Relaxed structures from a DFT study of the etch step (*O)3Si(OH) + SF4(g) → (*O)3SiF + SF3(OH)(g) (SF4 replacing OH) on α-cristobalite SiO2(101) with 4.9 single silanols per nm²

They can include metastable forms and reference structures, such as a clean host or a free molecule. Learned potentials proposed many of the starting structures, and made any amorphous part.

A slab (F4H16O64SSi32), relaxed in r2SCAN+rVV10 with the first 40 atoms held:
117
Lattice="12.8567 0 0 -2.0524 12.6918 0 0 0 25" pbc="T T F"
H 7.08 2.814 6
H 3.353 5.987 6
H -0.375 9.16 6
H 8.755 12.333 6
H 1.73 0.184 6.474
H 10.859 3.357 6.474
H 7.132 6.53 6.474
H 3.405 9.703 6.474
O 5.86 1.102 7.332
O 2.133 4.275 7.332
O 11.262 7.448 7.332
O 7.535 10.621 7.332
Si 6.589 2.542 7.355
Si 2.862 5.715 7.355
Si -0.866 8.888 7.355
Si 8.264 12.061 7.355
Si 2.254 0.295 7.843
O 9.267 0.518 7.774
Si 11.383 3.467 7.843
O 5.539 3.691 7.774
Si 7.656 6.64 7.843
O 1.812 6.864 7.774
Si 3.929 9.813 7.843
O 10.941 10.037 7.774
O 0 2.816 7.898
O 9.129 5.989 7.898
O 5.402 9.162 7.898
O 1.675 12.335 7.898
Si 5.232 0.017 8.345
O 2.383 1.84 8.29
Si 1.505 3.19 8.345
O 11.512 5.013 8.29
Si 10.634 6.363 8.345
O 7.785 8.186 8.29
Si 6.907 9.536 8.345
O 4.058 11.358 8.29
O 7.806 2.577 8.414
O 4.078 5.75 8.414
O 0.351 8.923 8.414
O 9.481 12.096 8.414
Si 5.373 4.891 8.847
Si 9.103 1.72 8.851
O 10.408 2.673 8.865
O 6.681 5.841 8.866
Si 1.653 8.067 8.855
O 2.955 9.023 8.862
Si 10.779 11.238 8.854
O -0.774 12.192 8.864
O 5.276 0.664 9.817
O 1.523 3.814 9.835
O 10.663 6.969 9.84
O 6.935 10.174 9.826
O 8.89 1.149 10.347
O 5.126 4.311 10.332
O 1.485 7.516 10.363
O 10.583 10.672 10.355
Si 4.601 0.378 11.245
O 5.566 8.443 11.239
O 1.781 11.647 11.189
O 0.082 2.155 11.269
Si 0.879 3.565 11.293
O 9.247 5.315 11.319
Si 10.041 6.725 11.306
Si 6.299 9.885 11.276
O 3.564 1.563 11.588
O 9.025 7.938 11.637
O 5.244 11.055 11.641
O -0.117 4.781 11.656
Si 5.666 4.467 11.847
Si 9.388 1.324 11.877
Si 1.984 7.716 11.894
Si 11.083 10.87 11.884
O 7.134 3.813 11.958
O 10.858 0.694 12.062
O 3.458 7.1 12.116
O -0.297 10.255 12.084
O 9.5 2.875 12.313
O 5.809 6.017 12.273
O 2.094 9.278 12.302
O -1.66 12.431 12.283
O 5.762 0.388 12.373
Si 12.384 1.102 12.375
O 2.052 3.538 12.41
Si 8.638 4.242 12.365
O 11.206 6.742 12.423
Si 5.013 7.419 12.377
O 7.467 9.932 12.393
Si 1.241 10.645 12.351
Si 3.376 2.678 12.747
Si 5.026 12.218 12.742
O 8.35 0.518 12.824
O 4.651 3.671 12.828
Si -0.304 5.917 12.805
O 0.944 6.939 12.844
Si 8.788 9.074 12.766
O 10.055 10.074 12.847
O 8.734 4.946 13.829
O 5.245 8.094 13.841
O 1.401 11.409 13.786
O 12.466 1.767 13.855
H 3.198 0.974 14.193
H 0.48 1.926 14.235
O 3.181 1.941 14.185
H 6.153 8.066 14.173
O 8.431 8.376 14.193
H 2.257 11.345 14.228
O 4.677 11.587 14.203
O -0.41 5.264 14.278
H 11.881 4.495 14.386
H 8.888 7.556 14.407
H 8.303 4.458 14.541
H 5.102 10.763 14.458
F 7.064 2.97 15.046
S 5.964 1.713 15.468
F 4.947 0.556 16.074
F 5.226 2.766 16.339
F 7.046 1.224 16.476

A slab (F4H16O64SSi32), relaxed in r2SCAN+rVV10 with the first 40 atoms held:
117
Lattice="12.8567 0 0 -2.0524 12.6918 0 0 0 25" pbc="T T F"
H 7.08 2.814 6
H 3.353 5.987 6
H -0.375 9.16 6
H 8.755 12.333 6
H 1.73 0.184 6.474
H 10.859 3.357 6.474
H 7.132 6.53 6.474
H 3.405 9.703 6.474
O 5.86 1.102 7.332
O 2.133 4.275 7.332
O 11.262 7.448 7.332
O 7.535 10.621 7.332
Si 6.589 2.542 7.355
Si 2.862 5.715 7.355
Si -0.866 8.888 7.355
Si 8.264 12.061 7.355
Si 2.254 0.295 7.843
O 9.267 0.518 7.774
Si 11.383 3.467 7.843
O 5.539 3.691 7.774
Si 7.656 6.64 7.843
O 1.812 6.864 7.774
Si 3.929 9.813 7.843
O 10.941 10.037 7.774
O 0 2.816 7.898
O 9.129 5.989 7.898
O 5.402 9.162 7.898
O 1.675 12.335 7.898
Si 5.232 0.017 8.345
O 2.383 1.84 8.29
Si 1.505 3.19 8.345
O 11.512 5.013 8.29
Si 10.634 6.363 8.345
O 7.785 8.186 8.29
Si 6.907 9.536 8.345
O 4.058 11.358 8.29
O 7.806 2.577 8.414
O 4.078 5.75 8.414
O 0.351 8.923 8.414
O 9.481 12.096 8.414
Si 9.11 1.721 8.85
Si 10.772 11.24 8.841
O 10.409 2.678 8.863
Si 5.377 4.893 8.859
O 6.682 5.845 8.864
Si 1.646 8.065 8.854
O 2.954 9.015 8.866
O -0.771 12.182 8.867
O 1.546 3.828 9.822
O 10.667 7.008 9.821
O 6.967 10.141 9.836
O 5.268 0.6 9.857
O 8.951 1.146 10.349
O 10.472 10.684 10.323
O 5.185 4.349 10.372
O 1.413 7.513 10.355
O 0.196 2.053 11.205
O 9.259 5.285 11.203
Si 4.667 0.315 11.33
Si 0.914 3.505 11.265
Si 10.024 6.711 11.266
O 5.552 8.448 11.267
Si 6.346 9.863 11.293
O 1.831 11.588 11.305
O -0.152 4.655 11.641
O 8.989 7.886 11.645
O 5.325 11.068 11.625
O 3.644 1.507 11.707
O -0.33 10.125 11.809
Si 11.062 10.799 11.817
Si 9.465 1.342 11.873
Si 5.684 4.509 11.909
Si 1.914 7.634 11.887
O 3.402 7.027 12.01
O 10.942 0.726 12.092
O 7.17 3.914 12.088
O 9.559 2.901 12.277
Si 1.141 10.533 12.323
O -1.596 12.341 12.293
Si 12.496 1.05 12.358
O 2.087 3.526 12.374
Si 8.716 4.275 12.355
O 5.75 6.057 12.379
O 11.202 6.703 12.371
Si 4.92 7.443 12.364
O 2.004 9.174 12.393
O 7.496 9.867 12.424
O 5.832 0.3 12.456
O 8.425 0.553 12.817
Si 3.399 2.681 12.799
Si -0.37 5.808 12.76
O 0.925 6.775 12.833
Si 8.821 9.011 12.806
O 10.082 10.026 12.829
Si 5.153 12.191 12.777
O 4.678 3.666 12.857
O -0.145 1.756 13.811
O 8.888 4.989 13.809
O 5.033 8.263 13.77
O 1.064 11.173 13.824
H 0.484 11.936 13.921
H 0.759 1.77 14.157
O 2.991 2.044 14.234
H 9.783 5.006 14.176
O -0.736 5.118 14.187
H 5.205 10.501 14.227
O 5.066 11.458 14.227
H -0.417 4.222 14.339
H 8.469 7.398 14.303
O 8.693 8.333 14.263
H 4.556 7.954 14.544
H 3.637 1.578 14.79
S 2.918 11.501 15.804
F 4.559 0.523 15.853
F 3.294 9.878 15.951
F 1.673 11.262 16.715
F 3.957 11.812 16.918

A slab (F4H16O64SSi32), relaxed in r2SCAN+rVV10 with the first 40 atoms held:
117
Lattice="12.8567 0 0 -2.0524 12.6918 0 0 0 25" pbc="T T F"
H 7.08 2.814 6
H 3.353 5.987 6
H -0.375 9.16 6
H 8.755 12.333 6
H 1.73 0.184 6.474
H 10.859 3.357 6.474
H 7.132 6.53 6.474
H 3.405 9.703 6.474
O 5.86 1.102 7.332
O 2.133 4.275 7.332
O 11.262 7.448 7.332
O 7.535 10.621 7.332
Si 6.589 2.542 7.355
Si 2.862 5.715 7.355
Si -0.866 8.888 7.355
Si 8.264 12.061 7.355
Si 2.254 0.295 7.843
O 9.267 0.518 7.774
Si 11.383 3.467 7.843
O 5.539 3.691 7.774
Si 7.656 6.64 7.843
O 1.812 6.864 7.774
Si 3.929 9.813 7.843
O 10.941 10.037 7.774
O 0 2.816 7.898
O 9.129 5.989 7.898
O 5.402 9.162 7.898
O 1.675 12.335 7.898
Si 5.232 0.017 8.345
O 2.383 1.84 8.29
Si 1.505 3.19 8.345
O 11.512 5.013 8.29
Si 10.634 6.363 8.345
O 7.785 8.186 8.29
Si 6.907 9.536 8.345
O 4.058 11.358 8.29
O 7.806 2.577 8.414
O 4.078 5.75 8.414
O 0.351 8.923 8.414
O 9.481 12.096 8.414
Si 9.108 1.72 8.851
O 10.408 2.677 8.864
Si 5.379 4.894 8.855
O 6.681 5.848 8.863
Si 1.65 8.065 8.855
O 2.952 9.021 8.863
Si 10.774 11.236 8.85
O -0.774 12.187 8.866
O 5.229 0.618 9.849
O 1.529 3.837 9.819
O 10.664 7.01 9.82
O 6.945 10.184 9.818
O 10.522 10.656 10.334
O 8.935 1.149 10.353
O 5.201 4.336 10.363
O 1.464 7.491 10.354
O 0.133 2.132 11.24
O 9.22 5.33 11.221
O 5.474 8.512 11.204
Si 6.27 9.922 11.25
Si 4.601 0.405 11.322
Si 0.874 3.573 11.264
Si 9.996 6.752 11.259
O 1.745 11.695 11.369
O -0.172 4.757 11.604
O 8.965 7.945 11.6
O 5.251 11.13 11.583
O 3.623 1.637 11.682
Si 9.433 1.362 11.881
Si 5.685 4.555 11.896
Si 1.931 7.693 11.894
Si 11.047 10.825 11.855
O -0.351 10.158 11.982
O 10.903 0.754 12.126
O 7.154 3.939 12.143
O 3.413 7.097 12.129
O -1.652 12.384 12.248
O 9.531 2.924 12.267
O 5.801 6.122 12.275
O 2.033 9.252 12.295
O 5.789 0.403 12.43
Si 12.461 1.09 12.373
O 2.042 3.628 12.377
Si 8.704 4.305 12.373
O 11.155 6.766 12.387
Si 4.954 7.493 12.36
O 7.419 9.934 12.385
Si 1.142 10.599 12.408
Si -0.387 5.892 12.743
Si 8.735 9.066 12.748
Si 5.081 12.25 12.735
O 8.382 0.572 12.825
Si 3.363 2.794 12.791
O 0.893 6.874 12.828
O 10.008 10.058 12.834
O 4.64 3.785 12.858
O -0.159 1.763 13.837
O 8.938 5.001 13.83
O 5.17 8.229 13.805
O 1.084 11.161 13.916
H 0.744 1.718 14.181
O 2.975 2.174 14.236
H 9.847 4.963 14.162
O -0.751 5.181 14.164
H 6.074 8.197 14.15
O 8.37 8.342 14.16
H 4.901 10.53 14.174
O 4.913 11.498 14.18
H 8.727 7.46 14.312
H 1.773 11.696 14.324
H -0.344 4.329 14.353
H 3.594 1.598 14.707
F 6.665 1.203 15.393
F 4.578 0.299 15.474
S 6.137 0.073 16.32
F 7.576 0.049 17.077
F 5.547 0.971 17.452

A slab (F4H16O64SSi32), relaxed in r2SCAN+rVV10 with the first 40 atoms held:
117
Lattice="12.8567 0 0 -2.0524 12.6918 0 0 0 25" pbc="T T F"
H 7.08 2.814 6
H 3.353 5.987 6
H -0.375 9.16 6
H 8.755 12.333 6
H 1.73 0.184 6.474
H 10.859 3.357 6.474
H 7.132 6.53 6.474
H 3.405 9.703 6.474
O 5.86 1.102 7.332
O 2.133 4.275 7.332
O 11.262 7.448 7.332
O 7.535 10.621 7.332
Si 6.589 2.542 7.355
Si 2.862 5.715 7.355
Si -0.866 8.888 7.355
Si 8.264 12.061 7.355
Si 2.254 0.295 7.843
O 9.267 0.518 7.774
Si 11.383 3.467 7.843
O 5.539 3.691 7.774
Si 7.656 6.64 7.843
O 1.812 6.864 7.774
Si 3.929 9.813 7.843
O 10.941 10.037 7.774
O 0 2.816 7.898
O 9.129 5.989 7.898
O 5.402 9.162 7.898
O 1.675 12.335 7.898
Si 5.232 0.017 8.345
O 2.383 1.84 8.29
Si 1.505 3.19 8.345
O 11.512 5.013 8.29
Si 10.634 6.363 8.345
O 7.785 8.186 8.29
Si 6.907 9.536 8.345
O 4.058 11.358 8.29
O 7.806 2.577 8.414
O 4.078 5.75 8.414
O 0.351 8.923 8.414
O 9.481 12.096 8.414
Si 9.103 1.721 8.846
O 10.411 2.669 8.865
Si 5.379 4.893 8.851
O 6.681 5.848 8.863
Si 1.649 8.064 8.855
O 2.952 9.02 8.864
Si 10.779 11.238 8.855
O -0.774 12.193 8.865
O 5.255 0.643 9.829
O 1.544 3.802 9.839
O 10.679 7.012 9.818
O 6.912 10.175 9.828
O 8.873 1.157 10.339
O 5.202 4.313 10.349
O 1.448 7.486 10.35
O 10.575 10.686 10.361
O 9.278 5.292 11.202
Si 4.619 0.393 11.283
O 0.157 2.127 11.315
Si 0.916 3.556 11.299
Si 10.024 6.728 11.259
O 5.492 8.504 11.265
Si 6.278 9.918 11.289
O 1.756 11.685 11.29
O 3.611 1.609 11.627
O -0.122 4.745 11.63
O 8.98 7.906 11.608
O 5.264 11.116 11.67
Si 9.412 1.339 11.85
Si 5.722 4.532 11.868
Si 1.95 7.672 11.881
Si 11.07 10.832 11.897
O 10.877 0.673 11.982
O 7.194 3.912 12.081
O 3.421 7.043 12.073
O -0.306 10.226 12.075
O 5.828 6.093 12.247
O 9.573 2.893 12.265
O 2.062 9.232 12.279
O 5.792 0.411 12.39
Si 12.389 1.074 12.368
O 2.085 3.594 12.42
Si 8.738 4.275 12.352
O 11.187 6.751 12.383
Si 4.953 7.447 12.376
O 7.465 9.919 12.385
Si 1.232 10.609 12.391
O -1.687 12.384 12.364
O 8.396 0.572 12.837
Si 3.424 2.747 12.755
O 4.687 3.749 12.835
Si -0.357 5.886 12.757
O 0.916 6.876 12.841
Si 8.761 9.03 12.757
O 10.044 10.014 12.841
Si 5.073 12.271 12.789
O 12.488 1.828 13.818
O 8.948 4.998 13.798
O 5.065 8.083 13.861
O 1.511 11.17 13.887
H 1.307 12.081 14.127
O 3.269 1.933 14.159
H 9.841 4.955 14.164
O -0.702 5.162 14.178
H 5.946 8.256 14.213
O 8.429 8.31 14.175
H -0.382 4.259 14.283
H 8.673 7.382 14.267
O 4.922 11.694 14.297
H 4.137 11.171 14.494
H 12.177 1.34 14.584
H 2.978 2.399 14.945
F 7.112 2.691 15.119
S 5.992 1.516 15.514
F 4.889 0.404 16.129
F 5.221 2.619 16.327
F 6.987 1.028 16.611

A slab (FH15O63Si32), relaxed in r2SCAN+rVV10 with the first 40 atoms held:
111
Lattice="12.8567 0 0 -2.0524 12.6918 0 0 0 25" pbc="T T F"
H 7.08 2.814 6
H 3.353 5.987 6
H -0.375 9.16 6
H 8.755 12.333 6
H 1.73 0.184 6.474
H 10.859 3.357 6.474
H 7.132 6.53 6.474
H 3.405 9.703 6.474
O 5.86 1.102 7.332
O 2.133 4.275 7.332
O 11.262 7.448 7.332
O 7.535 10.621 7.332
Si 6.589 2.542 7.355
Si 2.862 5.715 7.355
Si -0.866 8.888 7.355
Si 8.264 12.061 7.355
Si 2.254 0.295 7.843
O 9.267 0.518 7.774
Si 11.383 3.467 7.843
O 5.539 3.691 7.774
Si 7.656 6.64 7.843
O 1.812 6.864 7.774
Si 3.929 9.813 7.843
O 10.941 10.037 7.774
O 0 2.816 7.898
O 9.129 5.989 7.898
O 5.402 9.162 7.898
O 1.675 12.335 7.898
Si 5.232 0.017 8.345
O 2.383 1.84 8.29
Si 1.505 3.19 8.345
O 11.512 5.013 8.29
Si 10.634 6.363 8.345
O 7.785 8.186 8.29
Si 6.907 9.536 8.345
O 4.058 11.358 8.29
O 7.806 2.577 8.414
O 4.078 5.75 8.414
O 0.351 8.923 8.414
O 9.481 12.096 8.414
Si 9.107 1.72 8.847
Si 10.777 11.239 8.848
O 10.408 2.675 8.863
Si 5.377 4.892 8.851
O 6.68 5.847 8.865
Si 1.647 8.065 8.855
O 2.953 9.018 8.864
O -0.772 12.19 8.865
O 5.271 0.63 9.839
O 1.555 3.822 9.828
O 10.65 7.005 9.824
O 6.923 10.16 9.834
O 8.922 1.133 10.339
O 5.185 4.309 10.346
O 10.547 10.68 10.342
O 1.435 7.504 10.354
O 0.155 2.095 11.208
Si 4.646 0.356 11.296
Si 0.909 3.526 11.271
O 9.253 5.329 11.269
Si 10.027 6.751 11.29
O 5.509 8.496 11.297
Si 6.318 9.898 11.303
O 1.837 11.621 11.295
O 3.606 1.544 11.646
O -0.126 4.703 11.638
O 9.014 7.945 11.666
O 5.297 11.1 11.678
Si 9.465 1.347 11.848
Si -1.744 10.83 11.849
Si 5.718 4.494 11.864
Si 1.955 7.643 11.882
O -0.277 10.172 11.938
O 10.928 0.695 12.04
O 7.186 3.856 12.045
O 3.435 7.016 12.015
O 9.595 2.907 12.224
Si 12.466 1.063 12.337
O 5.824 6.05 12.272
O 2.075 9.189 12.349
O -1.584 12.388 12.281
O 5.818 0.399 12.415
O 2.071 3.512 12.401
Si 8.717 4.26 12.365
O 11.225 6.746 12.373
Si 4.961 7.408 12.37
O 7.494 9.919 12.402
Si 1.228 10.565 12.373
O 8.428 0.585 12.828
Si 3.42 2.702 12.759
O 4.687 3.697 12.832
Si -0.347 5.851 12.764
O 0.948 6.817 12.839
Si 8.824 9.084 12.812
O 10.101 10.072 12.844
Si 5.118 12.282 12.757
O -0.242 1.776 13.8
O 8.808 4.869 13.86
O 5.178 7.956 13.884
O 1.34 11.17 13.871
H 1.117 12.093 14.023
O 3.181 1.973 14.204
H 9.677 5.094 14.213
O -0.697 5.15 14.188
H 4.76 8.778 14.153
F 4.949 11.631 14.185
H 0.592 1.641 14.262
H -0.459 4.222 14.287
O 8.681 8.459 14.291
H 7.877 7.973 14.492
H 3.821 2.14 14.899

A slab (FH15O63Si32), relaxed in r2SCAN+rVV10 with the first 40 atoms held:
111
Lattice="12.8567 0 0 -2.0524 12.6918 0 0 0 25" pbc="T T F"
H 7.08 2.814 6
H 3.353 5.987 6
H -0.375 9.16 6
H 8.755 12.333 6
H 1.73 0.184 6.474
H 10.859 3.357 6.474
H 7.132 6.53 6.474
H 3.405 9.703 6.474
O 5.86 1.102 7.332
O 2.133 4.275 7.332
O 11.262 7.448 7.332
O 7.535 10.621 7.332
Si 6.589 2.542 7.355
Si 2.862 5.715 7.355
Si -0.866 8.888 7.355
Si 8.264 12.061 7.355
Si 2.254 0.295 7.843
O 9.267 0.518 7.774
Si 11.383 3.467 7.843
O 5.539 3.691 7.774
Si 7.656 6.64 7.843
O 1.812 6.864 7.774
Si 3.929 9.813 7.843
O 10.941 10.037 7.774
O 0 2.816 7.898
O 9.129 5.989 7.898
O 5.402 9.162 7.898
O 1.675 12.335 7.898
Si 5.232 0.017 8.345
O 2.383 1.84 8.29
Si 1.505 3.19 8.345
O 11.512 5.013 8.29
Si 10.634 6.363 8.345
O 7.785 8.186 8.29
Si 6.907 9.536 8.345
O 4.058 11.358 8.29
O 7.806 2.577 8.414
O 4.078 5.75 8.414
O 0.351 8.923 8.414
O 9.481 12.096 8.414
Si 9.106 1.721 8.844
Si 5.379 4.892 8.85
O 10.409 2.675 8.864
O 6.68 5.849 8.863
Si 1.649 8.065 8.859
O 2.953 9.019 8.863
Si 10.776 11.238 8.85
O -0.773 12.188 8.866
O 5.263 0.63 9.838
O 1.547 3.814 9.833
O 10.673 7.016 9.817
O 6.908 10.169 9.831
O 8.91 1.147 10.338
O 5.207 4.295 10.342
O 10.53 10.681 10.345
O 1.453 7.502 10.361
O 0.135 2.108 11.239
O 9.228 5.335 11.206
Si 4.62 0.379 11.292
Si 0.899 3.535 11.279
Si 10.013 6.75 11.258
O 5.491 8.526 11.307
Si 6.286 9.932 11.3
O 1.787 11.658 11.303
O 3.594 1.585 11.625
O -0.136 4.722 11.628
O 8.992 7.944 11.614
O 5.287 11.149 11.672
Si 9.443 1.368 11.848
Si 5.714 4.523 11.864
Si 1.943 7.671 11.9
Si 11.076 10.824 11.861
O 10.899 0.707 12.043
O -0.313 10.177 11.959
O 7.184 3.902 12.107
O 3.419 7.052 12.086
O 9.592 2.931 12.219
O 5.818 6.086 12.223
Si 8.73 4.292 12.346
O 2.035 9.222 12.338
O -1.634 12.38 12.302
O 5.782 0.419 12.42
Si 12.437 1.067 12.354
O 2.059 3.539 12.411
O 11.179 6.742 12.378
Si 4.953 7.444 12.396
O 7.476 9.952 12.393
Si 1.191 10.594 12.384
O 8.392 0.635 12.828
Si 3.416 2.73 12.753
O 4.672 3.739 12.829
Si -0.37 5.867 12.753
O 0.911 6.845 12.838
Si 8.773 9.065 12.766
O 10.06 10.042 12.845
Si 5.09 12.315 12.767
O -0.269 1.773 13.819
O 8.948 4.97 13.812
O 5.079 8.022 13.898
O 1.274 11.209 13.878
H 1.223 12.16 14.01
O 3.218 1.968 14.187
H 9.854 4.944 14.151
O -0.745 5.156 14.171
H 5.957 8.228 14.239
O 8.431 8.352 14.184
F 4.938 11.692 14.201
H 0.492 1.512 14.346
H -0.386 4.275 14.325
H 8.746 7.453 14.322
H 3.777 2.246 14.916
